Relaxed structures: amorphous Si65B35 oxynitride with 21% N

A learned potential made each cell by melting and quenching, and DFT then relaxed it at 0 K.

A cell of the glass, with its volume free (B13N13O48Si24), relaxed in r2SCAN+rVV10:
98
Lattice="10.9515 0 0 0 10.9515 0 0 0 10.9515" pbc="T T T"
O 5.682 9.538 0.005
Si 6.718 10.853 0.041
O 6.242 1.474 0.161
N 9.983 8.432 0.202
O 9.753 0.454 0.324
O 4.578 3.498 0.309
O 7.029 4.185 0.479
Si 7.512 5.759 0.525
O 10.46 2.99 0.657
Si 6.001 2.969 0.795
O 3.147 1.147 0.891
O 7.58 10.622 1.394
B 0.466 3.176 1.599
N 1.117 8.262 1.688
Si 9.135 10.916 1.741
O 0.91 4.443 1.847
Si 10.299 8.346 1.827
B 2.253 4.667 2.037
O 2.768 5.916 2.001
O 7.668 6.127 2.092
Si 2.753 2.023 2.215
N 1.043 1.982 2.311
O 3.086 3.615 2.298
O 5.897 2.77 2.406
Si 2.175 7.322 2.541
O 9.769 9.7 2.587
O 9.774 7.1 2.737
O 3.675 8.146 2.727
O 9.385 1.201 2.788
B 8.53 6.656 3.01
N 3.95 1.519 3.413
Si 10.819 1.532 3.469
B 5.267 2.306 3.489
B 3.941 9.05 3.563
B 4.011 0.319 4.009
O 1.716 7.108 4.069
O 10.548 2.907 4.291
O 8.109 6.772 4.305
O 0.478 0.381 4.447
N 4.132 10.028 4.421
O 5.825 2.388 4.702
O 5.522 6.046 4.871
Si 7.104 6.096 5.324
O 0.494 5.124 5.382
Si 1.618 6.274 5.44
O 7.506 4.518 5.526
Si 0.235 3.567 5.617
O 3.038 5.523 5.707
Si 6.53 3.25 5.9
Si 10.894 0.057 5.974
O 1.699 2.884 5.954
N 9.368 0.784 6.094
Si 4.596 5.512 6.112
O 0.064 9.433 6.291
B 9.059 2.173 6.418
B 7.986 0.616 6.475
B 1.988 1.684 6.543
O 5.2 4.025 6.526
O 1.123 7.345 6.513
N 7.596 2.073 6.574
O 3.286 1.269 6.723
O 7.112 7.051 6.662
N 9.976 3.233 6.764
B 1.082 8.662 6.812
O 7.455 10.387 6.852
O 0.973 0.858 6.951
N 4.804 6.696 7.366
B 6.066 7.418 7.481
O 2.073 9.202 7.58
O 5.337 0.206 7.941
Si 3.879 0.817 8.182
Si 6.596 10.149 8.21
Si 9.815 3.58 8.399
O 2.315 6.043 8.511
N 6.233 8.494 8.491
Si 3.896 6.333 8.765
O 8.481 4.442 8.852
B 2.159 9.596 8.897
N 10.729 4.847 9.126
O 4.482 4.852 9.131
O 9.811 2.162 9.207
N 3.006 10.697 9.226
N 3.572 2.111 9.273
O 7.389 10.74 9.512
B 9.37 5.195 9.645
Si 1.305 5.382 9.636
O 1.426 8.997 9.847
Si 3.736 3.663 9.91
O 4.2 7.461 9.907
Si 5.702 8.112 10.113
Si 2.635 1.034 10.285
O 1.061 1.309 10.284
O 2.212 4.162 10.282
Si 10.49 1.695 10.596
O 8.965 5.826 10.748
O 1.088 6.547 10.68
O 6.538 6.892 10.812
Si 0.629 8.093 10.913

A cell of the glass, with its volume free (B13N13O50Si25), relaxed in r2SCAN+rVV10:
101
Lattice="11.1053 0 0 0 11.1053 0 0 0 11.1053" pbc="T T T"
N 0.598 0.307 0.153
B 1.296 6.232 0.217
O 4.93 5.329 0.395
O 7.728 1.422 0.499
O 6.134 7.711 0.549
O 7.694 4.051 0.712
Si 2.137 10.831 0.658
O 3.216 0.92 0.867
N 5.371 2.65 0.869
N 9.071 6.282 0.86
Si 4.8 1.059 1.082
Si 7.064 2.683 1.251
Si 4.576 4.077 1.346
O 1.847 5.852 1.407
O 3.516 8.063 1.391
O 2.99 3.78 1.451
B 1.843 4.489 1.617
Si 0.056 0.297 1.825
O 0.691 3.834 1.931
B 9.562 6.475 2.027
Si 6.7 7.933 2.04
O 8.072 8.751 2.093
O 9.838 10.573 2.163
N 1.491 10.54 2.261
O 5.333 0.555 2.536
O 11.033 1.704 2.617
O 7.238 2.314 2.844
B 0.664 2.824 2.843
O 5.123 4.424 2.838
O 5.593 8.843 2.799
O 6.747 6.524 2.873
Si 4.098 8.237 2.892
Si 8.748 9.834 3.091
O 10.079 6.697 3.203
Si 6.576 0.968 3.519
Si 5.49 5.786 3.611
O 4.192 6.767 3.566
O 7.683 10.897 3.641
O 3.281 9.254 3.811
Si 1.762 9.779 3.755
O 0.837 8.449 3.856
O 1.393 3.027 3.982
O 9.436 8.991 4.31
Si 10.562 7.798 4.354
O 5.98 1.188 5.004
O 5.858 5.454 5.129
O 1.478 10.669 5.083
Si 1.561 2.698 5.533
N 10.831 6.964 5.816
N 2.722 1.495 5.916
B 1.956 0.265 6.16
O 0.144 2.165 6.154
O 4.584 3.512 6.334
B 6.209 1.16 6.353
O 1.939 4.022 6.436
O 9.86 4.331 6.494
Si 5.247 4.965 6.534
O 7.486 1.225 6.815
Si 9.917 5.915 6.832
Si 3.905 2.165 6.969
O 4.262 6.1 7.143
O 5.143 1.163 7.228
O 8.456 6.38 7.238
O 0.331 9.048 7.221
Si 10.46 3.03 7.279
Si 0.643 7.468 7.275
O 1.579 11.056 7.46
O 6.441 4.918 7.607
O 2.216 7.483 7.707
O 9.326 2.122 7.914
B 0.604 10.195 7.904
B 8.095 1.566 7.985
O 6.506 7.72 8.006
Si 2.027 3.84 8.095
Si 7.174 6.257 8.204
N 10.929 6.276 8.193
O 3.108 2.632 8.332
Si 3.348 6.537 8.4
B 7.019 8.932 8.508
N 0.392 3.598 8.558
N 8.429 9.213 8.588
B 9.545 9.784 8.778
O 2.609 5.144 8.856
N 6.065 9.84 8.988
N 10.781 10.46 8.995
O 7.563 1.397 9.239
Si 10.86 5.015 9.345
O 9.31 4.696 9.743
N 4.116 7.237 9.834
N 7.032 5.989 9.91
B 5.743 10.52 10.005
B 10.758 0.23 10.187
O 9.6 0.889 10.435
B 8.302 1.239 10.385
Si 5.563 6.565 10.649
O 0.54 5.306 10.701
O 2.781 9.726 10.745
O 1.588 7.445 10.769
Si 8.282 5.275 10.893
Si 3.067 8.127 10.944
O 5.42 0.026 11.095

A cell of the glass, with its volume free (B13N13O48Si24), relaxed in r2SCAN+rVV10:
98
Lattice="10.606 0 0 0 10.606 0 0 0 10.606" pbc="T T T"
O 4.68 4.995 0.262
B 3.735 1.157 0.505
Si 5.092 6.59 0.45
N 1.497 7.833 0.455
O 6.035 9.084 0.512
Si 9.807 3.239 0.72
Si 10.445 8.235 0.665
O 8.199 3.207 0.755
N 9.475 6.86 0.801
O 7.093 0.895 0.89
B 3.845 4.419 1.068
O 3.897 7.284 1.296
O 10.48 1.929 1.448
B 9.768 5.768 1.376
O 6.347 6.758 1.473
Si 7.297 2.273 1.744
N 10.16 4.516 1.825
Si 2.482 7.817 1.834
O 3.825 1.067 1.863
N 2.961 3.934 1.854
Si 6.493 8.344 1.88
O 7.977 8.858 2.047
O 5.803 2.749 2.202
N 10.442 8.91 2.306
B 0.594 1.82 2.578
O 2.472 9.239 2.653
Si 4.777 1.733 2.992
O 2.031 6.805 3.022
B 0.199 4.331 3.054
O 0.988 0.72 3.205
O 8.125 2.309 3.156
Si 9.009 8.601 3.238
O 0.98 3.094 3.261
O 5.741 8.691 3.258
Si 1.033 9.67 3.277
Si 2.709 3.576 3.442
O 5.649 0.631 3.795
O 7.968 4.613 3.955
O 0.234 5.286 3.989
O 8.598 7.204 3.982
N 3.753 2.474 4.135
B 8.41 3.32 4.057
O 8.792 9.829 4.327
Si 1.631 6.049 4.363
Si 5.537 9.772 4.447
O 2.631 4.785 4.522
Si 8.089 5.953 4.921
N 0.48 9.305 4.899
O 9.358 3.047 4.984
B 9.887 10.184 5.07
O 4.107 9.292 5.156
O 5.18 3.959 5.419
B 4.206 3.042 5.451
O 6.627 6.141 5.601
O 1.479 6.925 5.687
O 9.928 0.663 5.832
N 6.217 9.55 6.045
O 9.196 5.761 6.09
Si 9.964 2.219 6.22
O 0.925 2.624 6.296
Si 0.776 8.295 6.275
B 4.871 9.031 6.29
Si 5.89 4.957 6.547
O 3.566 2.661 6.596
O 7.027 1.361 6.811
B 9.862 6.266 7.15
Si 2.15 2.55 7.344
O 4.604 5.739 7.285
N 10.066 7.736 7.301
O 1.759 9.105 7.269
Si 7.069 10.417 7.279
O 4.431 8.379 7.365
N 6.932 4.149 7.478
O 9.169 2.531 7.575
O 8.613 9.925 7.616
Si 7.509 2.668 7.753
O 10.428 5.392 8.033
O 2.087 1.156 8.152
Si 4.232 7 8.205
O 1.967 3.803 8.349
B 2.402 8.784 8.426
Si 9.169 8.66 8.487
N 2.635 7.355 8.803
N 6.321 10.168 8.859
Si 0.767 4.605 9.057
O 7.807 7.948 9.077
O 7.137 2.078 9.237
B 2.432 0.507 9.286
O 2.742 9.776 9.297
N 5.322 7.228 9.511
Si 6.381 8.604 9.566
O 10.455 3.568 9.915
O 10.022 9.026 9.862
Si 6.357 0.9 9.989
B 1.892 6.929 9.962
O 1.484 5.622 10.098
O 4.809 1.308 10.284
O 2.501 1.129 10.518

A cell of the glass, with its volume free (B13N13O48Si24), relaxed in r2SCAN+rVV10:
98
Lattice="10.7811 0 0 0 10.7811 0 0 0 10.7811" pbc="T T T"
Si 0.868 10.307 0.043
O 5.339 4.847 0.088
Si 2.33 1.919 0.207
B 10.765 4.723 0.461
N 10.132 9.836 0.632
B 5.52 8.067 0.685
O 2.961 5.602 0.759
O 10.226 3.536 0.908
O 8.394 7.802 0.955
Si 0.077 2.053 1.124
O 10.589 5.914 1.086
Si 5.747 10.72 1.18
Si 4.507 5.572 1.272
O 1.926 9.971 1.26
N 6.228 9.123 1.359
O 5.054 7.056 1.471
B 9.496 10.563 1.712
N 1.673 2.291 1.797
O 6.666 1.07 1.87
O 9.861 1.1 1.98
O 4.331 10.748 1.983
B 9.887 6.209 2.222
Si 7.601 8.605 2.227
O 8.526 9.974 2.451
Si 2.939 10.149 2.509
O 8.87 5.397 2.594
O 7.751 3.314 2.669
O 4.671 4.783 2.658
O 10.383 7.274 2.965
Si 6.806 2.086 3.113
B 4.402 3.606 3.291
B 8.488 4.28 3.265
O 3.058 8.68 3.267
Si 2.056 2.203 3.441
O 5.334 2.648 3.475
N 7.266 7.774 3.581
N 2.472 0.52 3.727
O 3.154 3.349 3.777
O 7.289 1.335 4.466
O 0.848 2.525 4.512
Si 10.437 7.585 4.548
O 8.825 4.125 4.587
Si 2.782 8.367 4.834
O 9.484 9.021 4.897
Si 8.002 7.852 4.99
B 2.729 0.221 5.1
N 1.219 7.627 5.125
N 9.267 6.715 5.394
O 10.618 0.449 5.625
O 3.085 9.778 5.568
Si 8.761 5.18 5.809
Si 0.866 1.702 5.93
O 3.427 7.353 5.961
N 2.541 1.234 6.131
Si 7.139 1.271 6.078
Si 9.568 10.145 6.168
O 7.239 5.376 6.301
O 7.227 8.268 6.33
O 5.521 1.481 6.444
Si 1.938 6.802 6.483
O 2.15 5.188 6.565
N 7.923 10.57 6.605
O 8.15 2.399 6.698
O 4.834 5.086 6.91
O 9.626 4.57 7.026
Si 3.963 1.57 7.095
B 7.148 9.39 7.102
O 0.13 2.382 7.208
O 10.298 9.365 7.375
Si 9.443 3.027 7.47
Si 3.408 4.631 7.467
O 3.54 3.042 7.617
Si 6.266 5.421 7.584
O 1.215 7.371 7.832
O 6.11 6.869 8.249
N 6.386 9.318 8.311
O 4.103 0.575 8.353
Si 0.273 8.507 8.521
N 6.78 4.352 8.819
O 3.128 5.349 8.897
B 5.898 8.049 8.854
O 9.003 2.975 9.036
B 7.807 3.476 9.423
O 9.836 7.946 9.458
O 1.202 9.449 9.473
B 6.693 10.11 9.518
B 4.437 0.544 9.67
O 0.822 4.762 10.15
O 5.305 8.03 10.107
O 7.932 9.856 10.054
N 5.705 0.136 10.215
B 6.318 4.242 10.211
Si 2.433 4.802 10.237
O 2.918 3.268 10.358
N 0.8 1.233 10.534
O 3.479 0.881 10.592
Si 9.053 8.789 10.619
O 7.253 3.314 10.694

A cell of the glass, with its volume free (B13N13O50Si25), relaxed in r2SCAN+rVV10:
101
Lattice="11.5293 0 0 0 11.5293 0 0 0 11.5293" pbc="T T T"
O 2.016 1.784 0.341
Si 9.071 1.777 0.339
Si 0.678 2.743 0.403
O 10.843 1.702 0.579
O 8.825 3.324 0.595
Si 8.272 4.846 0.781
B 5.785 7.44 0.891
B 6.158 9.89 0.921
O 9.389 5.951 1.114
O 10.699 8.315 1.233
B 2.562 2.612 1.381
N 0.532 5.864 1.35
O 5.857 8.66 1.481
B 10.208 9.551 1.515
N 8.845 0.657 1.567
O 8.844 9.734 1.625
N 1.466 3.522 1.712
O 5.419 6.383 1.68
O 11.051 10.644 1.679
O 6.78 10.845 1.73
B 8.128 10.928 1.651
O 3.853 2.474 1.794
Si 10.663 6.782 1.775
O 7.139 4.75 1.93
Si 10.511 0.617 2.04
B 5.876 5.213 2.192
B 0.781 4.707 2.256
O 5.057 4.481 3.001
Si 4.574 2.952 3.197
N 10.863 1.519 3.324
O 0.158 4.6 3.426
O 10.661 6.819 3.371
N 5.851 1.965 3.799
B 10.814 5.552 4.08
O 3.311 2.877 4.197
O 9.447 5.016 4.203
B 5.866 0.588 4.329
B 7.159 1.911 4.503
O 0.578 10.995 4.495
O 7.199 0.505 4.737
Si 0.057 0.992 4.653
O 4.893 11.245 4.678
O 0.958 8.403 5.087
N 8.13 2.702 5.167
O 1.118 1.943 5.395
O 11.466 5.797 5.397
Si 8.842 4.286 5.454
Si 1.172 9.926 5.532
Si 2.651 2.436 5.575
O 2.74 10.172 5.668
Si 0.092 7.3 5.916
O 10.324 0.728 6.024
O 10.129 7.923 6.031
Si 3.913 11.23 5.969
O 3.424 1.191 6.246
O 5.632 6.173 6.202
O 3.288 6.796 6.198
B 4.627 7.092 6.182
Si 9.234 2.051 6.319
N 10.083 3.515 6.415
O 7.948 5.191 6.448
O 5.025 8.403 6.368
O 2.884 3.664 6.578
O 0.365 10.302 6.929
Si 7.008 6.321 7.079
O 7.748 7.773 7.059
O 9.229 10.007 7.248
B 11.007 4.197 7.265
Si 9.226 8.364 7.277
Si 10.492 11.007 7.255
O 4.518 10.718 7.386
N 0.807 7.204 7.495
Si 2.501 7.017 7.638
O 8.52 1.536 7.704
Si 4.559 9.145 7.718
N 0.643 3.508 7.928
Si 2.269 3.985 8.021
O 3.237 8.365 8.273
N 10.55 5.176 8.356
N 2.781 5.597 8.51
O 6.635 6.116 8.641
O 9.968 7.836 8.642
O 10.495 0.249 8.679
Si 11.186 6.724 8.714
O 5.725 9.003 8.853
Si 9.374 1.367 9.08
Si 11.192 3.881 9.314
O 3.011 3.388 9.385
O 10.085 2.731 9.483
Si 3.448 4.895 9.924
B 5.827 9.546 10.029
Si 6.335 5.889 10.2
O 0.339 6.65 10.211
O 5.007 4.968 10.291
O 8.584 1.089 10.467
N 0.343 4.015 10.834
O 7.601 5.16 10.869
O 6.059 7.257 11.066
N 5.923 10.207 11.112
O 2.618 5.483 11.19
Si 0.992 5.587 11.286

A cell of the glass, with its volume free (B13N13O48Si24), relaxed in r2SCAN+rVV10:
98
Lattice="10.867 0 0 0 10.867 0 0 0 10.867" pbc="T T T"
Si 3.492 7.128 0.181
Si 1.061 8.642 0.161
O 0.647 10.211 0.243
Si 4.915 0.456 0.267
O 2.385 5.963 0.467
O 6.768 1.012 0.603
O 7.761 4.997 0.793
N 4.935 9.826 0.843
O 9.326 0.709 0.927
N 2.02 3.323 1.099
O 9.326 7.547 1.167
Si 10.784 0.174 1.435
N 4.555 1.767 1.386
B 0.781 2.731 1.488
O 10.449 3.409 1.606
O 4.317 4.386 1.7
N 4.305 7.302 1.705
O 0.969 8.055 1.665
O 0.85 1.42 1.799
Si 3.476 2.99 1.949
Si 6.139 1.74 2.018
Si 4.716 8.939 2.21
Si 7.349 4.649 2.306
Si 10.524 7.353 2.29
O 6.833 3.107 2.381
O 0.053 5.817 2.483
Si 4.611 5.782 2.473
O 6.198 5.647 2.824
O 10.705 10.215 2.786
Si 10.241 4.424 2.867
O 6.348 0.682 3.211
O 8.681 4.683 3.212
O 3.623 9.679 3.248
N 6.072 8.827 3.386
O 3.104 2.743 3.516
Si 7.079 10.167 3.582
O 10.026 7.939 3.702
O 3.658 5.641 3.781
O 0.247 3.823 4.073
Si 9.966 9.539 4.072
O 2.286 7.955 4.153
B 2.854 9.243 4.266
N 8.496 10.215 4.26
Si 3.191 6.779 4.804
B 2.906 2.875 4.868
Si 6.054 8.006 4.917
B 0.329 2.83 4.993
O 7.112 6.792 4.99
O 4.569 7.482 5.313
O 0.05 9.727 5.383
O 10.044 2.23 5.454
N 1.63 2.449 5.503
N 2.515 9.908 5.508
O 3.933 3.356 5.632
B 1.214 9.309 5.931
O 2.315 6.1 5.967
O 6.462 9.1 6.041
O 6.286 4.551 6.061
O 8.831 4.79 6.105
Si 7.433 5.709 6.14
B 3.281 10.731 6.436
B 1.541 1.55 6.631
B 10.021 1.453 6.588
Si 5.014 3.806 6.735
B 5.977 10.105 6.8
O 1.171 8.31 6.891
N 4.63 10.661 6.87
O 8.849 0.941 7.034
O 2.635 0.893 7.112
Si 1.4 6.743 7.131
O 0.343 1.241 7.242
Si 9.319 5.389 7.548
N 7.989 6.65 7.492
O 5.395 2.467 7.577
N 0.098 5.696 7.61
N 6.728 0.032 7.75
O 4.498 4.952 7.758
B 8.074 0.429 8.022
Si 5.273 0.917 8.035
O 2.041 6.322 8.597
B 0.955 5.447 8.765
B 8.221 6.57 8.902
N 8.763 5.165 9.174
O 8.479 0.408 9.349
Si 4.72 5.005 9.361
O 4.742 0.854 9.581
O 6.184 4.387 9.708
O 0.902 4.508 9.738
O 8.395 7.543 9.835
O 3.546 4.049 9.943
O 4.558 6.515 9.96
O 10.742 7.906 10.139
Si 7.745 4.309 10.196
O 8.249 2.777 10.328
O 2.585 8.395 10.527
Si 8.267 1.22 10.703
Si 2.203 4.476 10.748
B 9.484 7.646 10.675
